Relaxed crystal structures

FeCo2ZnC (C2/m), relaxed in r2SCAN:
{"group": "C2/m", "cell": {"a": 5.321, "b": 5.383, "c": 3.795, "beta": 93.31}, "sites": [["Fe", "2a", 0, 0, 0], ["Co", "4f", 0.25, 0.25, 0.5], ["Zn", "2b", 0, 0.5, 0], ["C", "2c", 0, 0, 0.5]]}
